Relaxed crystal structures

Rb2LaNb2O7 (Cmcm), relaxed in r2SCAN:
{"group": "Cmcm", "cell": {"a": 22.422, "b": 5.706, "c": 5.691}, "sites": [["Rb", "8g", 0.1919, 0.2347, 0.25], ["La", "4c", 0, 0.2392, 0.25], ["Nb", "8g", 0.0935, 0.7487, 0.25], ["O", "4c", 0, 0.802, 0.25], ["O", "8e", 0.0878, 0, 0], ["O", "8e", 0.4271, 0, 0], ["O", "8g", 0.1754, 0.7242, 0.25]]}

TiNbO4 (Cmmm), relaxed in r2SCAN:
{"group": "Cmmm", "cell": {"a": 6.614, "b": 6.739, "c": 3.002}, "sites": [["Ti", "2a", 0, 0, 0], ["Nb", "2c", 0.5, 0, 0.5], ["O", "4h", 0.1952, 0, 0.5], ["O", "4i", 0, 0.2973, 0]]}

TiNbO4 (Cmmm), relaxed in PBEsol:
{"group": "Cmmm", "cell": {"a": 6.619, "b": 6.752, "c": 2.958}, "sites": [["Ti", "2a", 0, 0, 0], ["Nb", "2c", 0.5, 0, 0.5], ["O", "4h", 0.1962, 0, 0.5], ["O", "4i", 0, 0.2948, 0]]}

Li2Sr3Nb4O13 (I4/mmm), relaxed in r2SCAN:
{"group": "I4/mmm", "cell": {"a": 4, "c": 34.11}, "sites": [["Li", "4d", 0, 0.5, 0.25], ["Sr", "2a", 0, 0, 0], ["Sr", "4e", 0, 0, 0.1231], ["Nb", "4e", 0, 0, 0.3194], ["Nb", "4e", 0, 0, 0.4405], ["O", "2b", 0, 0, 0.5], ["O", "4e", 0, 0, 0.265], ["O", "4e", 0, 0, 0.3823], ["O", "8g", 0, 0.5, 0.0583], ["O", "8g", 0, 0.5, 0.1739]]}

SrNb4O6 (P4/mmm), relaxed in r2SCAN:
{"group": "P4/mmm", "cell": {"a": 4.172, "c": 16.238}, "sites": [["Sr", "2g", 0, 0, 0.125], ["Nb", "1c", 0.5, 0.5, 0], ["Nb", "1d", 0.5, 0.5, 0.5], ["Nb", "2h", 0.5, 0.5, 0.2485], ["Nb", "4i", 0, 0.5, 0.3685], ["O", "2e", 0, 0.5, 0.5], ["O", "2f", 0, 0.5, 0], ["O", "2g", 0, 0, 0.3738], ["O", "2h", 0.5, 0.5, 0.119], ["O", "4i", 0, 0.5, 0.2378]]}
